Relaxed structures: P6/mmm LaCu2(0001) on Pm-3m NbRh3(100)

7 cells of LaCu2(0001) on 8 of NbRh3(100), with [1-100] along [010]; the film is strained by +4.0% and +3.0% in the plane and −5.1% along its normal. The learned potential PET-MAD placed the film on the substrate, for up to three pairs of terminations. DFT then relaxed up to 6 Å on each side of the interface, with the rest of the substrate held and the rest of the film rigid, and the same atoms of each slab alone.

The interface (42 Cu, 21 La, 24 Nb and 72 Rh atoms), relaxed in r2SCAN+rVV10:
159
Lattice="-7.7194 0 0 -3.8597 -15.4387 0 0 0 33.6" pbc="T T F"
Rh -9.649 -13.509 6.937
Rh -5.789 -13.509 6.937
Rh -9.649 -9.649 6.937
Rh -5.789 -9.649 6.937
Rh -5.789 -5.79 6.937
Rh -1.93 -5.79 6.937
Rh -5.789 -1.93 6.937
Rh -1.93 -1.93 6.937
Nb -7.717 -11.58 6.984
Nb -3.857 -11.58 6.984
Nb -7.717 -7.72 6.984
Nb -3.857 -7.72 6.984
Nb -7.717 -3.86 6.984
Nb -3.857 -3.86 6.984
Nb -7.717 -0.001 6.984
Nb -3.857 -0.001 6.984
Rh -7.72 -13.511 8.795
Rh -3.86 -13.511 8.795
Rh -9.651 -11.579 8.796
Rh -5.791 -11.579 8.796
Rh -7.72 -9.651 8.795
Rh -3.86 -9.651 8.795
Rh -5.791 -7.719 8.796
Rh -1.932 -7.719 8.796
Rh -7.72 -5.791 8.795
Rh -3.86 -5.791 8.795
Rh -5.791 -3.86 8.796
Rh -1.932 -3.86 8.796
Rh -7.72 -1.931 8.795
Rh -3.86 -1.931 8.795
Rh -5.791 0 8.796
Rh -1.932 0 8.796
Rh -9.649 -13.509 10.745
Rh -5.789 -13.509 10.745
Rh -9.649 -9.649 10.745
Rh -5.789 -9.649 10.745
Rh -5.789 -5.79 10.745
Rh -1.929 -5.79 10.745
Rh -5.789 -1.93 10.745
Rh -1.929 -1.93 10.745
Nb -7.72 -11.579 10.784
Nb -3.86 -11.579 10.784
Nb -7.72 -7.719 10.784
Nb -3.86 -7.719 10.784
Nb -7.72 -3.859 10.784
Nb -3.86 -3.859 10.784
Nb -3.86 0.001 10.784
Nb -0.001 0.001 10.784
Rh -7.716 -13.509 12.657
Rh -3.866 -13.509 12.669
Rh -9.651 -11.576 12.658
Rh -5.791 -11.576 12.662
Rh -3.864 -9.652 12.664
Rh -7.717 -9.64 12.661
Rh -5.791 -7.717 12.656
Rh -1.93 -7.723 12.654
Rh -7.72 -5.783 12.662
Rh -3.861 -5.796 12.662
Rh -5.79 -3.856 12.655
Rh -1.932 -3.863 12.655
Rh -7.723 -1.927 12.665
Rh -3.859 -1.939 12.661
Rh -5.792 -0.001 12.659
Rh -1.932 -0.006 12.663
Rh -9.677 -13.508 14.588
Rh -5.775 -13.509 14.593
Nb -7.739 -11.565 14.632
Rh -9.668 -9.642 14.601
Rh -5.776 -9.629 14.599
Nb -7.721 -7.698 14.634
Rh -5.791 -5.78 14.597
Rh -1.931 -5.8 14.598
Nb -3.861 -3.881 14.636
Rh -1.918 -1.95 14.599
Rh -5.809 -1.937 14.602
Nb -3.882 -0.016 14.631
Nb -3.841 -11.569 14.672
Nb -3.862 -7.729 14.669
Nb -7.723 -3.851 14.666
Nb -7.697 -0.012 14.674
Rh -7.775 -13.511 16.382
Rh -5.784 -11.558 16.42
Rh -7.754 -9.607 16.405
Rh -3.896 -1.974 16.408
Rh -1.924 -0.024 16.418
Rh -9.656 -15.432 16.524
Rh -3.84 -13.509 16.535
Rh -9.655 -11.585 16.519
Rh -3.83 -9.63 16.541
Rh -9.638 -7.705 16.508
Rh -5.812 -7.667 16.466
Rh -7.716 -5.75 16.466
Rh -3.859 -5.83 16.462
Rh -5.787 -3.873 16.504
Rh -1.949 -3.914 16.463
Rh -7.693 -1.953 16.542
Cu -5.952 -13.51 17.943
Cu -5.902 -9.575 17.984
Cu -2.045 -2.016 17.993
Cu -7.606 -11.534 18.156
Cu -3.735 -0.049 18.158
Cu -9.436 -13.5 18.349
Cu -9.43 -9.636 18.282
Cu -7.791 -7.447 18.307
Cu -5.756 -5.89 18.334
Cu -1.91 -5.684 18.331
Cu -3.933 -4.112 18.278
Cu -5.58 -1.94 18.282
La -4.034 -11.543 18.913
La -0.179 -0.039 18.911
La -3.694 -7.646 19.071
La -7.541 -3.959 19.1
Cu -9.256 -11.478 19.891
Cu -5.393 -0.076 19.871
La -7.134 -13.511 20.329
La -7.236 -9.292 20.256
La -3.404 -2.316 20.262
Cu -8.643 -6.703 20.608
Cu -4.631 -4.976 20.584
Cu -6.165 -6.733 21.068
Cu -6.147 -2.086 21.135
Cu -9.865 -13.502 21.185
Cu -9.964 -9.404 21.155
Cu -2.2 -4.778 21.22
Cu -4.534 -13.502 21.635
Cu -4.626 -9.003 21.674
Cu -0.774 -2.565 21.674
Cu -5.726 -11.291 21.875
Cu -1.869 -0.278 21.857
Cu -8.416 -11.323 22.077
Cu -4.559 -0.235 22.064
La -7.1 -13.493 23.434
La -3.24 -11.288 23.434
La -7.1 -9.082 23.434
La -3.24 -6.877 23.434
La -7.1 -4.671 23.434
La -3.24 -2.466 23.434
La -7.1 -0.26 23.434
Cu -9.663 -13.489 25.286
Cu -4.511 -13.489 25.286
Cu -8.371 -11.283 25.286
Cu -5.803 -11.284 25.286
Cu -9.663 -9.078 25.286
Cu -4.511 -9.078 25.286
Cu -8.371 -6.872 25.286
Cu -5.803 -6.873 25.286
Cu -4.511 -4.667 25.286
Cu -1.944 -4.667 25.286
Cu -5.803 -2.462 25.286
Cu -0.652 -2.461 25.286
Cu -4.511 -0.256 25.286
Cu -1.944 -0.256 25.286
La -7.087 -13.488 26.839
La -3.227 -11.283 26.839
La -7.087 -9.077 26.839
La -3.227 -6.872 26.839
La -7.087 -4.666 26.839
La -3.227 -2.461 26.839
La -7.087 -0.255 26.839

The strained slab of P6/mmm LaCu2(0001) alone (42 Cu and 21 La atoms), relaxed in r2SCAN+rVV10:
63
Lattice="-7.7194 0 0 -3.8597 -15.4387 0 0 0 22.4" pbc="T T F"
Cu -9.677 -13.505 6.89
Cu -4.525 -13.503 6.892
Cu -8.385 -11.296 6.884
Cu -5.818 -11.298 6.88
Cu -9.676 -9.093 6.881
Cu -4.527 -9.092 6.881
Cu -8.386 -6.888 6.886
Cu -5.819 -6.888 6.885
Cu -4.525 -4.682 6.901
Cu -1.959 -4.685 6.89
Cu -5.815 -2.48 6.894
Cu -0.664 -2.478 6.887
Cu -4.524 -0.271 6.895
Cu -1.956 -0.272 6.891
La -7.101 -13.504 8.498
La -3.243 -11.298 8.495
La -7.101 -9.098 8.495
La -3.243 -6.898 8.497
La -7.106 -4.688 8.499
La -3.235 -2.481 8.501
La -7.102 -0.279 8.5
Cu -9.677 -13.504 10.33
Cu -4.525 -13.504 10.33
Cu -8.385 -11.299 10.336
Cu -5.818 -11.298 10.337
Cu -9.679 -9.094 10.336
Cu -4.526 -9.095 10.338
Cu -8.386 -6.891 10.336
Cu -5.819 -6.889 10.335
Cu -4.526 -4.685 10.328
Cu -1.958 -4.684 10.333
Cu -5.816 -2.478 10.331
Cu -0.665 -2.479 10.339
Cu -4.524 -0.272 10.331
Cu -1.957 -0.271 10.332
La -7.106 -13.509 12.115
La -3.246 -11.304 12.115
La -7.106 -9.098 12.115
La -3.246 -6.893 12.115
La -7.106 -4.687 12.115
La -3.246 -2.482 12.115
La -7.106 -0.276 12.115
Cu -9.669 -13.505 13.966
Cu -4.518 -13.505 13.966
Cu -8.377 -11.299 13.966
Cu -5.809 -11.3 13.966
Cu -9.669 -9.094 13.966
Cu -4.518 -9.094 13.966
Cu -8.377 -6.888 13.966
Cu -5.809 -6.889 13.966
Cu -4.518 -4.683 13.966
Cu -1.95 -4.683 13.966
Cu -5.809 -2.478 13.966
Cu -0.658 -2.477 13.966
Cu -4.518 -0.272 13.966
Cu -1.95 -0.272 13.966
La -7.093 -13.504 15.52
La -3.233 -11.299 15.52
La -7.093 -9.093 15.52
La -3.233 -6.888 15.52
La -7.093 -4.682 15.52
La -3.233 -2.477 15.52
La -7.093 -0.271 15.52

The interface (42 Cu, 21 La, 24 Nb and 72 Rh atoms), relaxed in r2SCAN+rVV10:
159
Lattice="-7.7194 0 0 -3.8597 -15.4387 0 0 0 33.6" pbc="T T F"
Rh -7.717 -13.509 6.859
Rh -3.858 -13.509 6.859
Rh -9.647 -11.582 6.86
Rh -5.787 -11.582 6.86
Rh -7.718 -9.649 6.859
Rh -3.858 -9.649 6.859
Rh -9.647 -7.722 6.86
Rh -5.787 -7.722 6.86
Rh -7.718 -5.79 6.859
Rh -3.858 -5.79 6.859
Rh -5.787 -3.862 6.86
Rh -1.927 -3.862 6.86
Rh -7.718 -1.93 6.859
Rh -3.858 -1.93 6.859
Rh -5.787 -0.003 6.86
Rh -1.927 -0.003 6.86
Nb -7.719 -11.579 8.616
Nb -3.859 -11.579 8.616
Nb -7.719 -7.72 8.616
Nb -3.859 -7.72 8.616
Nb -7.719 -3.86 8.616
Nb -3.859 -3.86 8.616
Nb -3.859 0 8.616
Nb 0 0 8.616
Rh -9.649 -13.51 8.657
Rh -5.79 -13.51 8.657
Rh -9.649 -9.65 8.657
Rh -5.79 -9.65 8.657
Rh -5.79 -5.791 8.657
Rh -1.93 -5.791 8.657
Rh -5.79 -1.931 8.657
Rh -1.93 -1.931 8.657
Rh -7.719 -13.51 10.592
Rh -3.859 -13.51 10.592
Rh -9.65 -11.58 10.593
Rh -5.791 -11.58 10.593
Rh -7.719 -9.65 10.592
Rh -3.859 -9.65 10.592
Rh -5.79 -7.72 10.593
Rh -1.931 -7.72 10.593
Rh -7.719 -5.79 10.592
Rh -3.859 -5.79 10.592
Rh -5.79 -3.86 10.593
Rh -1.931 -3.86 10.593
Rh -7.719 -1.931 10.592
Rh -3.859 -1.931 10.592
Rh -5.791 -0.001 10.593
Rh -1.931 -0.001 10.593
Rh -9.649 -13.509 12.5
Rh -5.794 -13.517 12.502
Nb -7.722 -11.584 12.475
Nb -3.863 -11.577 12.476
Rh -5.789 -9.651 12.5
Rh -9.653 -9.644 12.501
Nb -7.72 -7.722 12.493
Nb -3.865 -7.717 12.481
Rh -5.789 -5.79 12.514
Rh -1.933 -5.791 12.508
Nb -7.717 -3.86 12.493
Nb -3.868 -3.86 12.489
Rh -5.79 -1.93 12.514
Rh -1.933 -1.93 12.509
Nb -3.864 -0.005 12.481
Nb -0.001 0.001 12.492
Rh -3.866 -13.491 14.441
Rh -9.653 -11.574 14.433
Rh -5.795 -11.586 14.433
Rh -7.728 -9.669 14.44
Rh -1.945 -3.861 14.448
Rh -9.652 -15.425 14.456
Rh -5.799 -15.436 14.467
Rh -7.724 -13.516 14.464
Rh -3.864 -9.645 14.464
Rh -5.792 -7.736 14.455
Rh -1.94 -7.724 14.464
Rh -7.731 -5.798 14.451
Rh -3.854 -5.801 14.474
Rh -5.788 -3.861 14.473
Rh -7.731 -1.923 14.451
Rh -3.854 -1.921 14.473
Nb -3.893 -15.393 16.24
Nb -7.754 -7.769 16.239
Nb -7.776 -3.861 16.235
Nb -7.705 -15.418 16.314
Nb -7.718 -11.628 16.257
Nb -3.858 -11.532 16.254
Nb -3.845 -7.741 16.315
Nb -3.839 -3.862 16.304
Rh -9.647 -13.452 16.396
Rh -5.834 -13.488 16.432
Rh -9.695 -9.671 16.432
Rh -5.79 -9.708 16.394
Rh -5.741 -5.829 16.364
Rh -5.739 -1.895 16.365
Rh -1.968 -5.781 16.459
Rh -1.97 -1.938 16.46
Cu -5.91 -3.863 17.988
Cu -9.758 -15.322 18.057
Cu -5.896 -7.837 18.054
Cu -7.595 -5.851 18.107
Cu -7.595 -1.87 18.108
Cu -5.674 -15.433 18.23
Cu -3.923 -13.253 18.215
Cu -7.785 -9.903 18.215
Cu -9.533 -7.726 18.23
Cu -9.6 -11.668 18.282
Cu -5.741 -11.492 18.282
Cu -1.835 -3.861 18.307
La -7.543 -13.381 19.414
La -3.681 -9.776 19.41
La -4.285 -5.866 19.39
La -4.293 -1.854 19.38
Cu -1.612 -5.871 19.738
Cu -1.618 -1.848 19.738
La -11.309 -14.979 20.321
La -7.439 -8.173 20.32
La -7.284 -3.856 20.345
Cu -4.699 -12.299 20.62
Cu -8.565 -10.852 20.61
Cu -2.368 -3.86 21.129
Cu -6.354 -15.422 21.217
Cu -2.491 -7.743 21.217
Cu -10.033 -12.576 21.428
Cu -6.18 -10.585 21.431
Cu -8.702 -14.874 21.799
Cu -4.839 -8.286 21.805
Cu -4.762 -3.86 21.881
Cu -6.061 -6.078 22.036
Cu -8.664 -5.989 22.009
Cu -0.943 -1.732 22.01
Cu -6.059 -1.642 22.033
La -11.23 -14.891 23.561
La -7.37 -12.686 23.561
La -3.511 -10.48 23.561
La -7.37 -8.275 23.561
La -3.511 -6.069 23.561
La -7.37 -3.863 23.561
La -3.511 -1.658 23.561
Cu -8.642 -14.887 25.413
Cu -6.074 -14.887 25.413
Cu -9.934 -12.682 25.413
Cu -4.782 -12.681 25.413
Cu -8.642 -10.476 25.413
Cu -6.074 -10.476 25.413
Cu -4.782 -8.27 25.413
Cu -2.214 -8.271 25.413
Cu -8.642 -6.065 25.413
Cu -6.074 -6.065 25.413
Cu -4.782 -3.859 25.413
Cu -2.214 -3.86 25.413
Cu -6.074 -1.654 25.413
Cu -0.923 -1.653 25.413
La -11.217 -14.886 26.966
La -7.357 -12.681 26.966
La -3.498 -10.475 26.966
La -7.357 -8.27 26.966
La -3.498 -6.064 26.966
La -7.357 -3.859 26.966
La -3.498 -1.653 26.966

The interface (42 Cu, 21 La, 24 Nb and 72 Rh atoms), relaxed in r2SCAN+rVV10:
159
Lattice="-7.7194 0 0 -3.8597 -15.4387 0 0 0 33.6" pbc="T T F"
Rh -9.649 -13.509 6.5
Rh -5.789 -13.509 6.5
Nb -7.717 -11.58 6.547
Nb -3.857 -11.58 6.547
Rh -9.649 -9.649 6.5
Rh -5.789 -9.649 6.5
Nb -7.717 -7.72 6.547
Nb -3.857 -7.72 6.547
Rh -5.789 -5.79 6.5
Rh -1.93 -5.79 6.5
Nb -7.717 -3.86 6.547
Nb -3.857 -3.86 6.547
Rh -5.789 -1.93 6.5
Rh -1.93 -1.93 6.5
Nb -7.717 -0.001 6.547
Nb -3.857 -0.001 6.547
Rh -7.72 -13.511 8.359
Rh -3.86 -13.511 8.359
Rh -9.651 -11.579 8.36
Rh -5.791 -11.579 8.36
Rh -7.72 -9.651 8.359
Rh -3.86 -9.651 8.359
Rh -5.791 -7.719 8.36
Rh -1.932 -7.719 8.36
Rh -7.72 -5.791 8.359
Rh -3.86 -5.791 8.359
Rh -5.791 -3.86 8.36
Rh -1.932 -3.86 8.36
Rh -7.72 -1.931 8.359
Rh -3.86 -1.931 8.359
Rh -5.791 0 8.36
Rh -1.932 0 8.36
Rh -9.649 -13.509 10.309
Rh -5.789 -13.509 10.309
Nb -7.72 -11.579 10.347
Nb -3.86 -11.579 10.347
Rh -9.649 -9.649 10.309
Rh -5.789 -9.649 10.309
Nb -7.72 -7.719 10.347
Nb -3.86 -7.719 10.347
Rh -5.789 -5.79 10.309
Rh -1.929 -5.79 10.309
Nb -7.72 -3.859 10.347
Nb -3.86 -3.859 10.347
Rh -5.789 -1.93 10.309
Rh -1.929 -1.93 10.309
Nb -3.86 0.001 10.347
Nb -0.001 0.001 10.347
Rh -7.723 -13.513 12.227
Rh -3.862 -13.507 12.225
Rh -9.657 -11.58 12.224
Rh -5.79 -11.581 12.219
Rh -7.723 -9.65 12.223
Rh -3.861 -9.649 12.22
Rh -5.79 -7.719 12.219
Rh -1.939 -7.719 12.224
Rh -7.722 -5.786 12.225
Rh -3.862 -5.79 12.223
Rh -5.792 -3.858 12.221
Rh -1.937 -3.859 12.224
Rh -7.723 -1.925 12.228
Rh -3.863 -1.933 12.227
Rh -5.794 0 12.224
Rh -1.933 -0.001 12.223
Nb -7.742 -11.581 14.147
Nb -7.745 -7.718 14.136
Nb -7.737 -15.434 14.201
Rh -9.672 -13.508 14.177
Rh -5.773 -13.511 14.16
Rh -5.758 -9.651 14.154
Rh -9.683 -9.649 14.179
Rh -5.765 -5.789 14.158
Rh -1.96 -5.79 14.176
Nb -7.741 -3.859 14.174
Rh -5.786 -1.929 14.169
Rh -1.941 -1.931 14.171
Nb -0.014 -0.008 14.232
Nb -3.865 -11.586 14.28
Nb -3.862 -7.716 14.29
Nb -3.869 -3.85 14.256
Rh -7.713 -9.638 15.949
Rh -5.826 -15.426 16.036
Rh -7.714 -13.455 15.986
Rh -5.837 -11.568 16.023
Rh -5.839 -7.727 16.018
Rh -7.717 -5.824 15.965
Rh -5.833 -3.875 16.028
Rh -7.726 -1.993 16.02
Rh -3.868 -1.865 16.048
Rh -5.815 -0.008 16.046
Rh -3.876 -13.565 16.07
Rh -9.653 -11.577 16.061
Rh -3.873 -9.662 16.087
Rh -9.649 -7.72 16.066
Rh -3.874 -5.75 16.081
Rh -1.945 -3.858 16.053
La -4.13 -7.611 18.147
La -8.088 -14.414 18.235
La -4.142 -11.876 18.158
La -4.179 -3.338 18.179
La -0.335 -0.732 18.202
La -8.101 -9.822 18.311
La -8.09 -5.193 18.281
Cu -10.642 -14.162 20.207
Cu -5.497 -14.178 20.201
Cu -9.347 -12.009 20.175
Cu -6.768 -11.995 20.17
Cu -5.482 -9.778 20.182
Cu -2.915 -9.767 20.195
Cu -9.348 -7.563 20.166
Cu -6.766 -7.552 20.161
Cu -5.489 -5.375 20.193
Cu -2.92 -5.368 20.204
Cu -6.778 -3.122 20.196
Cu -1.636 -3.137 20.199
Cu -5.495 -0.979 20.207
Cu -2.921 -0.975 20.204
La -8.063 -14.199 21.999
La -4.202 -11.975 21.987
La -8.056 -9.777 21.999
La -4.203 -7.571 21.981
La -8.056 -5.352 21.999
La -4.207 -3.171 21.997
La -0.343 -0.936 21.998
Cu -10.632 -14.186 23.76
Cu -5.482 -14.186 23.76
Cu -9.342 -11.98 23.76
Cu -6.773 -11.98 23.76
Cu -5.482 -9.774 23.76
Cu -2.913 -9.775 23.76
Cu -9.342 -7.569 23.76
Cu -6.773 -7.569 23.76
Cu -5.482 -5.364 23.76
Cu -2.913 -5.364 23.76
Cu -6.773 -3.158 23.76
Cu -1.623 -3.158 23.76
Cu -5.482 -0.952 23.76
Cu -2.913 -0.953 23.76
La -8.05 -14.184 25.595
La -4.191 -11.979 25.595
La -8.05 -9.773 25.595
La -4.191 -7.567 25.595
La -8.05 -5.362 25.595
La -4.191 -3.156 25.595
La -0.331 -0.951 25.595
Cu -10.626 -14.18 27.201
Cu -5.475 -14.18 27.197
Cu -9.334 -11.974 27.197
Cu -6.766 -11.975 27.201
Cu -5.475 -9.768 27.197
Cu -2.906 -9.769 27.201
Cu -9.334 -7.563 27.197
Cu -6.766 -7.564 27.201
Cu -5.475 -5.357 27.197
Cu -2.906 -5.358 27.201
Cu -6.766 -3.152 27.201
Cu -1.615 -3.152 27.197
Cu -5.475 -0.946 27.197
Cu -2.906 -0.947 27.201

The strained slab of P6/mmm LaCu2(0001) alone (42 Cu and 21 La atoms), relaxed in r2SCAN+rVV10:
63
Lattice="-7.7194 0 0 -3.8597 -15.4387 0 0 0 22.4" pbc="T T F"
La -8.124 -14.198 6.816
La -4.264 -11.993 6.815
La -8.123 -9.788 6.815
La -4.263 -7.582 6.815
La -8.124 -5.376 6.815
La -4.264 -3.17 6.815
La -0.405 -0.964 6.815
Cu -10.705 -14.194 8.376
Cu -5.541 -14.197 8.377
Cu -9.401 -11.992 8.376
Cu -6.846 -11.989 8.377
Cu -5.541 -9.786 8.376
Cu -2.986 -9.784 8.376
Cu -9.4 -7.581 8.376
Cu -6.845 -7.578 8.376
Cu -5.541 -5.375 8.375
Cu -2.986 -5.373 8.376
Cu -6.846 -3.167 8.376
Cu -1.681 -3.169 8.375
Cu -5.541 -0.964 8.376
Cu -2.986 -0.961 8.376
La -8.124 -14.189 10.262
La -4.266 -11.983 10.261
La -8.125 -9.778 10.261
La -4.265 -7.573 10.261
La -8.125 -5.367 10.261
La -4.265 -3.162 10.261
La -0.404 -0.956 10.261
Cu -10.696 -14.182 12.068
Cu -5.546 -14.182 12.067
Cu -9.405 -11.977 12.067
Cu -6.836 -11.977 12.068
Cu -5.546 -9.771 12.067
Cu -2.976 -9.771 12.068
Cu -9.405 -7.566 12.067
Cu -6.836 -7.566 12.068
Cu -5.546 -5.36 12.067
Cu -2.976 -5.36 12.068
Cu -6.836 -3.155 12.068
Cu -1.686 -3.155 12.067
Cu -5.546 -0.949 12.067
Cu -2.976 -0.949 12.068
La -8.114 -14.181 13.902
La -4.254 -11.975 13.902
La -8.114 -9.77 13.902
La -4.254 -7.564 13.902
La -8.114 -5.359 13.902
La -4.254 -3.153 13.902
La -0.394 -0.948 13.902
Cu -10.689 -14.177 15.508
Cu -5.538 -14.176 15.504
Cu -9.398 -11.971 15.504
Cu -6.829 -11.971 15.508
Cu -5.538 -9.765 15.504
Cu -2.97 -9.766 15.508
Cu -9.398 -7.56 15.504
Cu -6.829 -7.56 15.508
Cu -5.538 -5.354 15.504
Cu -2.97 -5.355 15.508
Cu -6.829 -3.149 15.508
Cu -1.678 -3.149 15.504
Cu -5.538 -0.943 15.504
Cu -2.97 -0.944 15.508
